Relaxed point defects in SiC (P63mc)

Each is one defect in a periodic cell, named by the atoms that it adds and removes. Nearby atoms may have rearranged, and its site needn't be the most stable one. Unless it was free, the lattice is the bulk crystal's, which may come from another functional.

One interstitial F atom (C114FSi114, charge -1), relaxed in r2SCAN:
229
Lattice="10.7747 7.9982 0 -1.5392 13.3303 0 3.0785 0 15.1058" pbc="T T T"
Si 1.538 2.665 -0.001
Si 3.079 5.33 -0.002
Si 4.617 7.996 -0.001
Si 7.697 7.999 0.001
Si 6.152 10.666 0.001
Si 1.538 13.33 0
Si 3.078 15.998 0.001
C -0.004 1.778 0.627
C 1.537 4.444 0.627
C 4.62 4.445 0.628
C -0.002 7.106 0.629
C 3.079 7.106 0.63
C 6.158 7.11 0.631
C 9.237 7.111 0.631
C 1.539 9.766 0.622
C 4.615 9.773 0.631
C 7.693 9.777 0.632
C 0 12.438 0.628
C 3.077 12.438 0.627
C 6.151 12.443 0.632
C 9.227 12.445 0.623
C 1.539 15.108 0.63
C 4.619 15.109 0.628
C 7.694 15.109 0.63
C 6.163 17.777 0.624
C 9.237 17.771 0.631
Si 1.535 4.442 2.514
Si 4.622 4.443 2.515
Si -0.002 7.105 2.517
Si 3.079 7.103 2.519
Si 6.16 7.109 2.52
Si 9.24 7.112 2.519
Si 1.539 9.764 2.507
Si 4.615 9.773 2.52
Si 7.694 9.778 2.52
Si 10.772 9.779 2.514
Si 0.002 12.438 2.514
Si 3.075 12.438 2.514
Si 6.15 12.444 2.52
Si 9.225 12.446 2.508
Si 1.539 15.107 2.519
Si 4.618 15.111 2.515
Si 7.693 15.11 2.518
Si 6.166 17.779 2.509
Si 9.238 17.773 2.518
C 1.535 0.886 3.134
C 3.079 3.559 3.134
C 1.537 6.218 3.144
C 4.621 6.22 3.144
C 7.702 6.224 3.144
C 0 8.881 3.143
C 3.078 8.879 3.143
C 6.156 8.886 3.144
C 9.234 8.89 3.144
C 1.539 11.533 3.123
C 4.614 11.55 3.144
C 7.689 11.556 3.143
C 10.758 11.562 3.123
C 3.082 14.216 3.135
C 6.155 14.221 3.145
C 9.231 14.22 3.143
C 4.634 16.894 3.124
C 7.7 16.886 3.143
C 9.238 19.549 3.145
Si 1.533 0.886 5.026
Si 3.08 3.561 5.026
Si 1.54 6.218 5.036
Si 4.621 6.218 5.037
Si 7.701 6.227 5.035
Si 3.082 8.879 5.034
Si 6.158 8.887 5.034
Si 9.237 8.891 5.036
Si 1.538 11.517 5.009
Si 4.613 11.552 5.036
Si 7.688 11.554 5.035
Si 10.745 11.571 5.008
Si 3.083 14.215 5.026
Si 6.155 14.22 5.037
Si 9.232 14.222 5.034
Si 4.648 16.902 5.01
Si 7.701 16.886 5.034
Si 10.774 16.879 5.034
Si 9.237 19.553 5.037
C 1.475 2.704 5.611
C 4.683 2.702 5.612
C 1.538 13.255 5.611
C 3.081 5.34 5.665
C 6.169 5.342 5.655
C 1.539 7.997 5.657
C 4.622 7.996 5.657
C 7.697 8.003 5.657
C 10.768 7.996 5.665
C 3.081 10.65 5.655
C -0.005 10.651 5.656
C 6.153 10.663 5.657
C 9.222 10.669 5.655
C 4.624 13.325 5.666
C 7.696 13.331 5.658
C 10.767 13.341 5.656
C 6.171 15.998 5.656
C 9.236 15.996 5.659
C 7.698 18.662 5.658
F 3.079 1.777 6.914
Si 1.557 2.656 7.551
Si 4.601 2.655 7.552
Si 6.16 5.327 7.553
Si 3.08 5.352 7.57
Si 1.535 8.002 7.552
Si 4.621 8.001 7.552
Si 7.692 7.999 7.552
Si 10.756 7.988 7.57
Si 3.073 10.664 7.552
Si 6.158 10.66 7.552
Si 9.238 10.668 7.553
Si 4.635 13.318 7.57
Si 7.702 13.331 7.553
Si 10.776 13.327 7.553
Si 1.539 13.351 7.551
Si 6.154 15.996 7.554
Si 9.235 15.996 7.554
Si 7.694 18.656 7.553
Si 10.777 18.664 7.553
C 3.079 3.64 8.246
C 6.164 3.558 8.188
C 1.532 6.235 8.184
C 4.628 6.234 8.184
C 7.698 6.222 8.184
C 12.24 8.844 8.246
C 3.079 8.884 8.183
C 6.157 8.887 8.184
C 9.219 8.889 8.185
C 1.538 11.545 8.187
C 4.624 11.537 8.184
C 7.694 11.553 8.184
C 10.769 11.557 8.187
C 3.152 14.175 8.247
C 6.173 14.218 8.185
C 9.238 14.22 8.184
C 7.696 16.882 8.185
C 10.772 16.886 8.184
C 9.226 19.537 8.185
Si 3.079 3.572 10.087
Si 6.158 3.553 10.07
Si 1.537 6.22 10.071
Si 4.621 6.219 10.071
Si 7.698 6.219 10.07
Si 3.076 8.885 10.069
Si 6.157 8.886 10.07
Si 9.234 8.889 10.072
Si 12.298 8.878 10.088
Si 4.615 11.55 10.071
Si 1.538 11.552 10.069
Si 7.695 11.554 10.07
Si 10.774 11.553 10.07
Si 3.093 14.209 10.088
Si 6.157 14.22 10.072
Si 9.236 14.219 10.071
Si 7.695 16.883 10.071
Si 10.774 16.885 10.071
Si 9.236 19.549 10.072
C 3.078 1.777 10.701
C 4.626 4.448 10.713
C 7.698 4.444 10.702
C 3.079 7.108 10.697
C 6.159 7.11 10.699
C 9.235 7.11 10.698
C 1.538 9.772 10.7
C 4.617 9.772 10.698
C 7.693 9.777 10.7
C 10.765 9.78 10.713
C 3.078 12.431 10.713
C 6.155 12.44 10.699
C 9.232 12.443 10.701
C 12.305 12.447 10.712
C 4.626 15.111 10.714
C 7.697 15.107 10.7
C 10.773 15.109 10.699
C 9.234 17.772 10.699
C 10.773 20.43 10.713
Si 3.076 1.777 12.584
Si 4.62 4.443 12.59
Si 7.698 4.443 12.587
Si 3.077 7.105 12.584
Si 6.158 7.107 12.585
Si 9.237 7.11 12.585
Si 1.538 9.772 12.585
Si 4.615 9.771 12.584
Si 7.694 9.775 12.585
Si 10.769 9.778 12.59
Si 3.077 12.436 12.591
Si 6.153 12.44 12.585
Si 9.231 12.442 12.586
Si 12.307 12.442 12.589
Si 4.62 15.109 12.592
Si 7.695 15.108 12.586
Si 10.772 15.107 12.585
Si 9.236 17.773 12.585
Si 10.775 20.436 12.59
C 4.616 2.665 13.215
C 3.076 5.33 13.212
C 6.159 5.332 13.215
C 9.237 5.333 13.211
C 4.617 7.993 13.208
C 7.696 7.997 13.212
C 10.773 7.998 13.215
C 3.078 10.658 13.213
C 6.154 10.661 13.21
C 9.229 10.665 13.216
C 12.309 10.665 13.214
C 1.538 13.329 13.214
C 4.616 13.329 13.215
C 7.692 13.33 13.211
C 10.767 13.332 13.214
C 6.158 15.997 13.217
C 9.234 15.997 13.211
C 12.312 15.993 13.211
C 10.775 18.659 13.214
Si 3.08 0.001 15.104
Si 3.075 5.331 15.102
Si 9.238 5.333 15.103
Si 4.617 7.991 15.1
Si 3.079 10.661 15.103
Si 6.155 10.661 15.102
Si 12.31 10.665 15.103
Si 7.692 13.332 15.103
Si 10.767 13.333 15.103
Si 9.235 15.998 15.102
Si 12.313 15.995 15.104
Si 10.779 18.664 15.103

One interstitial F atom (C114FSi114, atomic moments summing to 0.6 μB), relaxed in r2SCAN:
229
Lattice="10.7747 7.9982 0 -1.5392 13.3303 0 3.0785 0 15.1058" pbc="T T T"
Si 7.698 7.998 -0.001
Si 6.154 10.665 0
C -0.003 1.778 0.626
C 1.538 4.444 0.626
C 4.621 4.445 0.627
C -0.001 7.107 0.629
C 3.08 7.106 0.629
C 6.159 7.109 0.631
C 9.238 7.11 0.63
C 1.54 9.766 0.622
C 4.616 9.773 0.63
C 7.694 9.776 0.631
C 0 12.438 0.625
C 3.078 12.438 0.626
C 6.153 12.442 0.631
C 9.228 12.445 0.622
C 1.54 15.107 0.627
C 4.62 15.108 0.626
C 7.695 15.109 0.63
C 6.163 17.776 0.623
C 9.238 17.771 0.63
Si 1.536 4.442 2.511
Si 4.624 4.442 2.511
Si 0 7.105 2.515
Si 3.081 7.103 2.516
Si 6.16 7.108 2.517
Si 9.24 7.111 2.516
Si 1.541 9.763 2.505
Si 4.617 9.772 2.517
Si 7.696 9.776 2.517
Si 10.773 9.777 2.51
Si 0.003 12.437 2.51
Si 3.078 12.437 2.511
Si 6.153 12.442 2.517
Si 9.226 12.445 2.505
Si 1.54 15.106 2.513
Si 4.621 15.109 2.511
Si 7.695 15.108 2.516
Si 6.166 17.777 2.506
Si 9.239 17.772 2.515
C 1.536 0.886 3.132
C 3.079 3.558 3.132
C 1.539 6.218 3.143
C 4.621 6.219 3.144
C 7.701 6.222 3.143
C 0.001 8.882 3.142
C 3.079 8.88 3.143
C 6.157 8.885 3.144
C 9.235 8.888 3.143
C 1.539 11.534 3.122
C 4.615 11.55 3.143
C 7.69 11.555 3.143
C 10.759 11.561 3.122
C 3.082 14.216 3.132
C 6.156 14.22 3.144
C 9.232 14.22 3.142
C 4.634 16.893 3.124
C 7.7 16.886 3.143
C 9.238 19.549 3.144
Si 1.536 0.884 5.019
Si 3.082 3.561 5.02
Si 1.542 6.217 5.032
Si 4.623 6.217 5.032
Si 7.704 6.225 5.031
Si 0.002 8.88 5.03
Si 3.084 8.878 5.031
Si 6.16 8.886 5.03
Si 9.239 8.889 5.032
Si 1.542 11.516 5.004
Si 4.617 11.55 5.032
Si 7.691 11.552 5.031
Si 10.746 11.57 5.004
Si 3.088 14.212 5.02
Si 6.158 14.218 5.034
Si 9.234 14.221 5.031
Si 4.651 16.899 5.006
Si 7.704 16.885 5.031
Si 9.24 19.55 5.032
C 1.475 2.704 5.611
C 4.682 2.702 5.614
C 1.539 13.256 5.612
C 3.08 5.34 5.665
C 6.168 5.341 5.655
C 1.54 7.997 5.657
C 4.623 7.996 5.658
C 7.697 8.001 5.657
C 10.769 7.995 5.664
C -0.004 10.652 5.656
C 3.083 10.65 5.656
C 6.153 10.662 5.658
C 9.223 10.667 5.655
C 4.625 13.325 5.665
C 7.697 13.33 5.658
C 10.768 13.34 5.656
C 6.171 15.998 5.656
C 9.237 15.997 5.659
C 7.698 18.662 5.658
F 3.078 1.778 6.916
Si 1.555 2.658 7.548
Si 1.537 13.351 7.548
Si 4.599 2.657 7.55
Si 6.157 5.328 7.55
Si 3.076 5.354 7.566
Si 1.534 8.003 7.55
Si 4.619 8.002 7.551
Si 7.69 7.999 7.55
Si 10.754 7.989 7.566
Si 3.073 10.665 7.551
Si 6.158 10.66 7.551
Si 9.237 10.669 7.551
Si 4.635 13.318 7.567
Si 7.701 13.331 7.551
Si 10.773 13.328 7.551
Si 6.153 15.997 7.551
Si 9.235 15.997 7.552
Si 7.693 18.657 7.551
Si 10.776 18.666 7.551
C 3.083 3.64 8.247
C 6.166 3.557 8.189
C 1.532 6.234 8.185
C 4.628 6.232 8.185
C 7.699 6.221 8.184
C 12.242 8.841 8.247
C 3.079 8.884 8.184
C 6.158 8.885 8.185
C 9.22 8.888 8.185
C 1.541 11.545 8.188
C 4.626 11.536 8.185
C 7.695 11.553 8.184
C 10.771 11.556 8.188
C 3.155 14.174 8.248
C 6.174 14.217 8.185
C 9.238 14.22 8.185
C 7.698 16.882 8.185
C 10.773 16.886 8.185
C 9.228 19.537 8.185
Si 3.078 3.572 10.09
Si 6.157 3.554 10.071
Si 1.536 6.221 10.072
Si 4.62 6.22 10.072
Si 7.696 6.22 10.071
Si 3.077 8.886 10.07
Si 6.156 8.886 10.071
Si 9.233 8.89 10.072
Si 12.297 8.878 10.09
Si 1.538 11.553 10.07
Si 4.616 11.551 10.072
Si 7.695 11.555 10.071
Si 10.774 11.554 10.07
Si 3.093 14.209 10.09
Si 6.157 14.221 10.072
Si 9.236 14.219 10.072
Si 7.695 16.884 10.072
Si 10.773 16.886 10.072
Si 9.235 19.55 10.072
C 3.079 1.776 10.702
C 4.628 4.448 10.713
C 7.699 4.444 10.701
C 3.08 7.108 10.698
C 6.16 7.11 10.699
C 9.235 7.11 10.698
C 1.539 9.772 10.7
C 4.618 9.772 10.698
C 7.694 9.776 10.699
C 10.765 9.78 10.713
C 3.079 12.429 10.714
C 6.156 12.441 10.699
C 9.233 12.442 10.701
C 12.306 12.447 10.712
C 4.627 15.111 10.714
C 7.699 15.107 10.7
C 10.774 15.108 10.7
C 9.235 17.772 10.699
C 10.774 20.429 10.713
Si 3.076 1.777 12.585
Si 4.62 4.444 12.591
Si 7.698 4.444 12.587
Si 3.077 7.106 12.584
Si 6.158 7.108 12.585
Si 9.236 7.11 12.585
Si 1.538 9.772 12.585
Si 4.616 9.771 12.584
Si 7.694 9.775 12.586
Si 10.768 9.778 12.591
Si 3.077 12.436 12.591
Si 6.154 12.441 12.585
Si 9.231 12.442 12.586
Si 12.307 12.443 12.59
Si 4.62 15.109 12.592
Si 7.696 15.108 12.586
Si 10.772 15.107 12.585
Si 9.236 17.773 12.585
Si 10.774 20.436 12.59
C 4.618 2.665 13.213
C 3.077 5.331 13.212
C 6.16 5.332 13.214
C 9.238 5.333 13.21
C 4.618 7.993 13.209
C 7.696 7.997 13.211
C 10.774 7.998 13.215
C 3.078 10.657 13.213
C 6.155 10.661 13.209
C 9.23 10.665 13.216
C 12.31 10.664 13.213
C 1.538 13.328 13.213
C 4.617 13.328 13.213
C 7.693 13.33 13.21
C 10.769 13.332 13.214
C 6.16 15.998 13.214
C 9.235 15.997 13.21
C 12.314 15.993 13.211
C 10.776 18.659 13.214
Si 4.617 2.665 15.103
Si 3.077 5.331 15.101
Si 6.159 5.329 15.103
Si 9.239 5.333 15.102
Si 4.619 7.991 15.1
Si 7.698 7.996 15.104
Si 3.08 10.66 15.102
Si 6.157 10.661 15.101
Si 12.311 10.664 15.102
Si 1.541 13.33 15.102
Si 4.619 13.329 15.103
Si 7.694 13.331 15.102
Si 10.769 13.332 15.102
Si 6.159 15.997 15.104
Si 9.237 15.997 15.101
Si 12.315 15.994 15.103
Si 10.78 18.663 15.102

One interstitial Al atom (AlC54Si54, charge -1), relaxed in r2SCAN:
109
Lattice="9.2355 0 0 4.6177 7.9982 0 0 0 15.1058" pbc="T T T"
Si 4.602 2.654 0.005
Si 9.222 5.322 0.003
Si 13.836 7.986 0.001
C 3.063 1.768 0.619
C 6.145 1.769 0.62
C 9.22 1.778 0.579
C 4.606 4.435 0.62
C 7.685 4.436 0.619
C 10.762 4.437 0.617
C 6.149 7.095 0.581
C 9.223 7.101 0.618
C 12.293 7.096 0.575
Si 9.241 1.929 2.406
Si 6.288 7.038 2.408
Si 12.188 7.034 2.403
Si 3.101 1.788 2.5
Si 6.141 1.787 2.501
Si 4.62 4.421 2.501
Si 7.694 4.441 2.506
Si 10.789 4.439 2.502
Si 9.239 7.12 2.503
C 1.566 0.904 3.133
C 4.627 0.893 3.135
C 7.696 0.901 3.123
C 3.088 3.559 3.134
C 6.169 3.562 3.137
C 9.247 3.598 3.143
C 4.625 6.215 3.125
C 7.738 6.209 3.144
C 10.749 6.205 3.139
Al 0.014 0.009 3.739
Si 4.641 0.91 5.008
Si 3.109 3.565 5.008
Si 6.173 3.565 5.009
Si 9.259 3.579 5.016
Si 7.726 6.232 5.016
Si 10.794 6.232 5.012
Si 1.694 0.981 5.096
Si 7.591 0.983 5.094
Si 4.645 6.082 5.096
C 0.037 0.024 5.647
C 3.135 0.006 5.678
C 6.159 0.008 5.673
C 1.57 2.718 5.678
C 4.645 2.683 5.662
C 7.721 2.717 5.678
C 3.084 5.331 5.673
C 6.211 5.331 5.679
C 9.265 5.353 5.659
Si 9.249 5.342 7.547
Si 0.016 0.009 7.558
Si 3.102 0.004 7.564
Si 6.162 0.004 7.563
Si 1.552 2.688 7.563
Si 4.632 2.675 7.552
Si 7.711 2.686 7.565
Si 3.084 5.335 7.563
Si 6.181 5.334 7.566
C 1.549 0.896 8.181
C 4.629 0.895 8.195
C 7.708 0.891 8.18
C 3.09 3.559 8.196
C 6.166 3.557 8.198
C 9.245 3.565 8.196
C 4.628 6.225 8.18
C 7.709 6.225 8.195
C 10.783 6.225 8.193
Si 1.534 0.885 10.078
Si 4.614 0.885 10.08
Si 7.69 0.883 10.08
Si 6.15 3.549 10.082
Si 3.075 3.55 10.08
Si 9.23 3.553 10.081
Si 4.611 6.216 10.08
Si 7.693 6.216 10.081
Si 10.769 6.216 10.08
C 3.069 1.768 10.698
C 6.148 1.77 10.7
C 9.226 1.769 10.697
C 4.609 4.436 10.7
C 7.687 4.436 10.7
C 10.766 4.434 10.7
C 6.147 7.101 10.698
C 9.227 7.1 10.7
C 12.305 7.102 10.7
Si 3.06 1.764 12.589
Si 6.137 1.766 12.589
Si 9.217 1.765 12.592
Si 4.6 4.429 12.59
Si 7.678 4.431 12.589
Si 10.757 4.431 12.589
Si 6.139 7.096 12.592
Si 9.217 7.096 12.59
Si 12.294 7.097 12.593
C 4.594 2.65 13.207
C 7.672 2.652 13.2
C 10.754 2.651 13.203
C 6.135 5.313 13.201
C 9.213 5.316 13.206
C 12.292 5.313 13.201
C 7.676 7.983 13.204
C 10.749 7.985 13.201
C 13.831 7.982 13.207
Si 7.668 2.662 15.097
Si 10.77 2.662 15.101
Si 3.065 5.308 15.099
Si 6.142 5.307 15.098
Si 7.692 7.993 15.102
Si 10.749 7.994 15.098

One interstitial Al atom (AlC114Si114, charge +3), relaxed in r2SCAN:
229
Lattice="10.7747 7.9982 0 -1.5392 13.3303 0 3.0785 0 15.1058" pbc="T T T"
C -0.001 1.789 0.588
C 1.54 4.446 0.628
C 4.616 4.441 0.631
C -0.002 7.11 0.63
C 3.078 7.109 0.63
C 6.152 7.108 0.627
C 9.223 7.103 0.588
C 1.541 9.772 0.628
C 4.618 9.774 0.63
C 7.7 9.772 0.629
C 0.009 12.435 0.589
C 3.081 12.439 0.628
C 6.158 12.441 0.631
C 9.233 12.445 0.628
C 1.533 15.104 0.63
C 4.616 15.104 0.631
C 7.694 15.109 0.631
C 6.153 17.77 0.628
C 9.234 17.778 0.629
Si 9.095 7.029 2.403
Si 10.774 9.936 2.403
Si 0.138 12.36 2.403
Si 4.619 4.443 2.512
Si 1.554 4.472 2.507
Si -0.001 7.107 2.511
Si 3.078 7.109 2.512
Si 6.123 7.108 2.507
Si 1.556 9.747 2.507
Si 4.616 9.776 2.511
Si 7.657 9.798 2.501
Si 3.111 12.439 2.507
Si 6.157 12.445 2.512
Si 9.22 12.471 2.507
Si 1.578 15.128 2.501
Si 4.621 15.103 2.512
Si 7.691 15.106 2.512
Si 6.138 17.745 2.507
Si 9.233 17.728 2.501
C 1.541 0.889 3.148
C 3.072 3.554 3.15
C 1.539 6.23 3.148
C 4.608 6.216 3.148
C 7.657 6.198 3.148
C 0.002 8.891 3.15
C 3.086 8.88 3.148
C 6.16 8.881 3.149
C 9.233 8.888 3.147
C 1.577 11.529 3.149
C 4.629 11.549 3.148
C 7.703 11.553 3.15
C 10.774 11.597 3.149
C 6.156 14.218 3.148
C 9.231 14.23 3.148
C 4.609 16.875 3.148
C 7.69 16.89 3.15
C 9.235 19.548 3.147
C 3.076 14.21 3.15
Al 10.774 7.997 3.778
Si 3.101 3.579 5.039
Si 1.544 6.221 5.036
Si 4.615 6.224 5.036
Si 7.677 6.21 5.042
Si 0.009 8.855 5.039
Si 3.077 8.882 5.036
Si 6.125 8.894 5.039
Si 1.557 11.541 5.043
Si 4.62 11.553 5.037
Si 7.675 11.578 5.039
Si 10.775 11.574 5.043
Si 3.111 14.224 5.039
Si 6.157 14.218 5.036
Si 9.234 14.22 5.037
Si 4.617 16.882 5.037
Si 7.684 16.853 5.039
Si 1.675 0.967 5.162
Si 9.099 8.965 5.162
Si 9.235 19.393 5.162
C 1.548 2.705 5.681
C 4.618 2.665 5.662
C 3.082 5.338 5.663
C 6.153 5.33 5.66
C 1.543 7.991 5.662
C 4.61 7.997 5.663
C 7.658 7.986 5.681
C 10.775 7.998 5.667
C 0.029 10.636 5.681
C 3.082 10.661 5.66
C 6.157 10.664 5.663
C 9.227 10.703 5.681
C 1.578 13.317 5.681
C 4.626 13.326 5.662
C 7.695 13.338 5.662
C 10.776 13.334 5.661
C 6.15 15.99 5.662
C 9.234 15.995 5.663
C 7.666 18.634 5.681
Si 1.544 2.687 7.586
Si 4.621 2.667 7.562
Si 3.08 5.336 7.561
Si 6.149 5.328 7.561
Si 1.543 7.994 7.56
Si 4.614 7.997 7.561
Si 7.675 7.991 7.587
Si 10.775 7.997 7.608
Si 3.086 10.659 7.56
Si 6.155 10.665 7.563
Si 9.231 10.685 7.587
Si 1.561 13.323 7.586
Si 4.624 13.328 7.56
Si 7.695 13.335 7.561
Si 10.775 13.339 7.561
Si 6.153 15.992 7.56
Si 9.235 15.993 7.563
Si 7.679 18.647 7.587
Si 10.79 18.646 7.587
C 3.084 3.558 8.191
C 6.157 3.554 8.185
C 1.54 6.22 8.186
C 4.617 6.222 8.186
C 7.69 6.217 8.191
C 3.078 8.886 8.185
C 6.151 8.889 8.191
C 9.231 8.889 8.175
C 12.318 8.888 8.175
C 1.545 11.549 8.19
C 4.618 11.552 8.185
C 7.692 11.557 8.191
C 10.775 11.56 8.19
C 3.085 14.22 8.19
C 6.157 14.218 8.186
C 9.235 14.219 8.186
C 7.694 16.878 8.191
C 10.775 16.878 8.19
C 9.235 19.546 8.175
Si 3.081 3.558 10.079
Si 6.156 3.555 10.075
Si 1.539 6.222 10.076
Si 4.616 6.221 10.076
Si 7.69 6.217 10.083
Si 3.079 8.884 10.074
Si 6.154 8.886 10.08
Si 9.232 8.887 10.081
Si 12.315 8.887 10.08
Si 1.543 11.549 10.081
Si 4.619 11.551 10.075
Si 7.694 11.555 10.08
Si 10.774 11.559 10.082
Si 3.083 14.219 10.078
Si 6.158 14.218 10.075
Si 9.235 14.219 10.077
Si 7.693 16.879 10.08
Si 10.775 16.879 10.079
Si 9.234 19.547 10.081
C 3.079 1.776 10.695
C 4.618 4.444 10.698
C 7.695 4.441 10.7
C 3.078 7.109 10.698
C 6.155 7.109 10.7
C 9.234 7.108 10.693
C 1.539 9.773 10.696
C 4.616 9.775 10.698
C 7.696 9.775 10.697
C 10.774 9.775 10.691
C 3.079 12.441 10.698
C 6.156 12.441 10.698
C 9.234 12.442 10.7
C 12.314 12.442 10.698
C 4.619 15.108 10.696
C 7.695 15.105 10.7
C 10.774 15.106 10.7
C 9.234 17.772 10.695
C 10.774 20.439 10.693
Si 3.078 1.78 12.579
Si 4.619 4.448 12.581
Si 7.694 4.442 12.586
Si 3.078 7.109 12.583
Si 6.155 7.108 12.585
Si 9.229 7.107 12.581
Si 1.539 9.768 12.577
Si 4.62 9.771 12.581
Si 7.695 9.774 12.585
Si 10.769 9.778 12.577
Si 3.082 12.439 12.58
Si 6.161 12.439 12.581
Si 9.235 12.443 12.586
Si 12.312 12.447 12.581
Si 4.622 15.109 12.577
Si 7.696 15.105 12.585
Si 10.773 15.106 12.585
Si 9.23 17.769 12.581
Si 10.771 20.437 12.579
C 4.62 2.667 13.2
C 3.078 5.331 13.209
C 6.157 5.332 13.21
C 9.234 5.332 13.208
C 4.616 7.996 13.21
C 7.694 7.997 13.209
C 10.77 7.999 13.199
C 3.077 10.66 13.201
C 6.156 10.663 13.209
C 9.235 10.664 13.21
C 12.309 10.665 13.199
C 1.538 13.329 13.206
C 4.62 13.331 13.201
C 7.696 13.329 13.211
C 10.774 13.33 13.211
C 6.156 15.995 13.212
C 9.233 15.995 13.209
C 12.313 15.995 13.211
C 10.773 18.658 13.199
Si 4.634 2.683 15.076
Si 3.078 5.337 15.096
Si 6.16 5.336 15.097
Si 9.23 5.329 15.096
Si 4.618 7.992 15.096
Si 7.689 7.998 15.096
Si 10.749 8.003 15.075
Si 3.084 10.64 15.076
Si 6.16 10.661 15.095
Si 9.228 10.668 15.097
Si 12.296 10.682 15.076
Si 1.538 13.33 15.08
Si 4.641 13.335 15.076
Si 7.7 13.33 15.097
Si 10.77 13.334 15.097
Si 6.163 15.998 15.098
Si 9.232 15.991 15.096
Si 12.312 15.988 15.097
Si 10.766 18.638 15.075
